Relaxed surfaces of Tl2Cu2GeS4 (Ibam)

Miller indices refer to the conventional cell with roughly a = 5.3 Å, b = 10.8 Å, c = 13.2 Å. A slab's termination, or an adsorbate's site, needn't be the most stable one. Unless it was free, the lattice is the bulk crystal's, which may come from another functional.

A (001) slab (8 Cu, 4 Ge, 16 S and 8 Tl atoms), relaxed in r2SCAN+rVV10:
36
Lattice="5.3044 0 0 0 10.8187 0 0 0 27.3709" pbc="T T F"
Tl 3.681 1.268 7.504
Tl 4.276 6.677 7.504
S 1.128 1.417 9.04
S 3.833 4.128 9.014
S 1.524 6.827 9.04
S 4.124 9.538 9.014
Cu 5.235 3.053 10.419
Ge 2.607 5.392 10.359
Cu 2.721 8.462 10.419
Ge 0.045 10.801 10.359
Cu 2.605 2.375 10.486
Cu 0.047 7.785 10.486
S 4.141 1.294 11.721
S 3.816 6.703 11.721
S 1.449 4.105 11.75
S 1.203 9.515 11.75
Tl 1.381 1.326 13.708
Tl 4.034 4.083 13.663
Tl 1.271 6.735 13.708
Tl 3.923 9.493 13.663
S 4.102 1.304 15.621
S 1.488 4.115 15.65
S 3.855 6.714 15.621
S 1.164 9.525 15.65
Cu 5.257 3.034 16.885
Cu 2.7 8.443 16.885
Ge 5.259 0.017 17.012
Cu 2.583 2.356 16.952
Ge 2.697 5.427 17.012
Cu 0.069 7.766 16.952
S 3.78 3.992 18.33
S 4.176 9.401 18.33
S 1.181 1.281 18.357
S 1.471 6.69 18.357
Tl 1.029 4.141 19.867
Tl 1.623 9.551 19.867

A (110) slab (12 Cu, 6 Ge, 24 S and 12 Tl atoms), relaxed in r2SCAN+rVV10:
54
Lattice="8.8519 0 0 -0.6514 8.8279 0 0 0 27.6101" pbc="T T F"
Tl 7.719 8.31 7.004
S 5.05 2.618 7.252
S 2.24 5.229 7.252
Tl 5.168 5.563 8.053
Cu 4.279 0.694 8.191
S 8.605 2.262 8.223
Cu 0.377 4.318 8.191
S 1.623 8.748 8.223
Ge 6.49 2.206 8.861
Ge 1.723 6.635 8.861
S 6.22 0.01 9.322
S -0.448 6.203 9.322
Tl 2.839 3.056 9.495
S 6.006 3.592 10.548
S 3.141 6.254 10.548
Cu 8.21 4.378 10.578
Cu 3.762 8.509 10.578
Tl 0.427 0.46 10.756
Tl 6.257 6.736 11.929
S 3.443 0.947 12.155
S 0.691 3.504 12.155
Cu 7.069 2.942 12.447
Cu 2.414 7.266 12.447
Tl 3.746 4.032 12.984
S 7.018 0.853 13.323
S 0.334 7.061 13.323
Ge 4.87 0.512 13.805
Ge 0.152 4.894 13.805
S 6.856 4.553 14.287
S 4.036 7.173 14.287
Tl 1.276 1.374 14.626
Cu 6.805 2.464 15.163
Cu 1.957 6.968 15.163
S 4.331 1.903 15.455
S 1.579 4.459 15.455
Tl 6.965 7.498 15.681
Tl 4.595 4.946 16.854
Cu 5.664 1.028 17.032
Cu 0.609 5.725 17.032
S 7.868 1.814 17.062
S 1.23 7.98 17.062
Tl 2.183 2.35 18.115
S 7.654 5.397 18.288
S 4.819 8.031 18.288
Ge 7.384 3.2 18.749
Ge 2.648 7.599 18.749
Cu 4.645 1.088 19.419
S 5.269 3.144 19.388
Cu 0.743 4.712 19.419
S 2.747 5.486 19.388
Tl 8.054 8.671 19.557
S 2.782 0.177 20.358
S -0.028 2.788 20.358
Tl 5.503 5.924 20.606

A (112) slab (12 Cu, 6 Ge, 24 S and 12 Tl atoms), relaxed in r2SCAN+rVV10:
54
Lattice="8.8519 0 0 3.83 10.9527 0 0 0 26.292" pbc="T T F"
S 2.997 0.633 7.134
S 2.166 4.422 7.737
Tl 5.08 2.601 7.827
Cu 2.142 2.359 8.329
S 7.481 5.183 8.652
S 10.018 7.672 8.772
Tl 4.206 6.394 8.943
Cu 7.694 7.421 9.006
Ge 9.635 5.484 9.098
Ge 7.032 10.9 9.195
S 6.229 8.872 9.625
Tl 12.188 10.058 9.62
S 5.311 0.218 9.865
S 1.772 1.247 10.396
Tl 7.627 2.685 10.528
Cu 9.248 8.859 10.477
Cu 2.592 3.301 10.652
S 4.718 3.942 10.978
S 9.807 4.851 11.262
Tl 6.951 6.25 11.72
S 3.793 7.557 11.982
Cu 5.499 0.008 12.105
Cu 2.943 5.462 12.119
Tl 5.991 9.853 12.639
S 9.063 8.569 12.701
S 11.762 10.885 12.663
Ge 4.919 3.34 13.117
Ge 11.228 8.791 13.175
S 4.385 1.246 13.629
S 7.084 3.562 13.591
Tl 1.304 2.277 13.653
Cu 6.818 1.17 14.187
Cu 4.352 6.669 14.173
S 3.503 4.574 14.31
Tl 9.196 5.881 14.572
S 6.34 7.28 15.03
S 11.429 8.189 15.314
Cu 4.703 8.83 15.64
Cu 6.899 3.272 15.815
Tl 8.52 9.446 15.764
S 5.524 10.884 15.897
S 7.006 0.96 16.427
Tl 3.959 2.073 16.672
S 9.918 3.259 16.667
Ge 9.115 1.231 17.097
Ge 6.512 6.647 17.194
Cu 8.453 4.71 17.286
Tl 3.089 5.737 17.349
S 6.129 4.458 17.52
S 8.666 6.948 17.64
Cu 5.154 9.772 17.963
Tl 11.067 9.53 18.465
S 5.13 7.709 18.555
S 0.468 0.545 19.158

A (011) slab (8 Cu, 4 Ge, 16 S and 8 Tl atoms), relaxed in r2SCAN+rVV10:
36
Lattice="5.3044 0 0 2.6522 8.4452 0 0 0 30.584" pbc="T T F"
S 3.731 3.841 6.918
Cu 5.269 5.035 7.749
Tl 4.26 1.076 7.889
Ge 2.642 4.104 8.822
S 6.804 6.013 8.828
S 1.522 2.163 9.125
Tl 4.099 7.445 10.13
Cu 5.316 2.485 10.801
S 3.821 4.201 10.753
S 4.122 0.395 11.299
Cu 2.638 2.139 11.295
Tl 6.572 5.584 12.023
S 1.176 2.422 13.019
Ge 5.291 0.548 13.189
S 3.825 7.116 13.336
Tl 3.911 3.891 14.241
Cu 5.296 7.436 15.029
S 4.121 0.722 15.071
S 6.488 5.34 15.513
Cu 2.661 7.072 15.555
Tl 1.393 2.171 16.343
S 4.131 7.392 17.248
Ge 5.318 5.515 17.395
S 4.128 3.64 17.565
Tl 4.037 0.478 18.561
Cu 2.666 3.923 19.289
S 6.487 5.667 19.285
S 1.484 1.862 19.831
Cu 5.293 3.578 19.783
Tl 3.858 7.063 20.454
S 3.783 3.9 21.459
S 3.805 0.049 21.756
Ge 2.662 1.958 21.762
Tl 6.349 4.986 22.695
Cu 5.34 1.028 22.835
S 1.574 2.222 23.666

A (001) slab (12 Cu, 6 Ge, 24 S and 12 Tl atoms), relaxed in r2SCAN+rVV10 with the first 22 atoms held:
54
Lattice="5.3044 0 0 0 10.8187 0 0 0 33.8563" pbc="T T F"
Tl 1.399 1.331 13.685
Tl 4.051 4.078 13.685
Tl 1.253 6.741 13.685
Tl 3.905 9.487 13.685
S 4.133 1.297 15.578
S 1.481 4.112 15.578
S 3.824 6.706 15.578
S 1.171 9.522 15.578
Ge 0 0 16.928
Cu 2.652 2.391 16.928
Cu 0 3.019 16.928
Ge 2.652 5.409 16.928
Cu 0 7.8 16.928
Cu 2.652 8.428 16.928
S 1.171 1.297 18.279
S 3.824 4.112 18.279
S 1.481 6.706 18.279
S 4.133 9.522 18.279
Tl 3.905 1.331 20.171
Tl 1.253 4.078 20.171
Tl 4.051 6.741 20.171
Tl 1.399 9.487 20.171
Tl 3.681 1.268 7.504
Tl 4.276 6.677 7.504
S 1.128 1.417 9.04
S 3.833 4.128 9.014
S 1.524 6.827 9.04
S 4.124 9.538 9.014
Cu 5.235 3.053 10.419
Ge 2.607 5.392 10.359
Cu 2.721 8.462 10.419
Ge 0.045 10.801 10.359
Cu 2.605 2.375 10.486
Cu 0.047 7.785 10.486
S 4.141 1.294 11.721
S 3.816 6.703 11.721
S 1.449 4.105 11.75
S 1.203 9.515 11.75
S 1.203 1.304 22.106
S 3.816 4.115 22.135
S 1.449 6.714 22.106
S 4.141 9.525 22.135
Cu 2.721 2.356 23.438
Cu 0.047 3.034 23.37
Cu 5.235 7.766 23.438
Cu 2.605 8.443 23.37
Ge 0.045 0.017 23.498
Ge 2.607 5.427 23.498
S 4.124 1.281 24.842
S 1.524 3.992 24.816
S 3.833 6.69 24.842
S 1.128 9.401 24.816
Tl 4.276 4.141 26.352
Tl 3.681 9.551 26.352
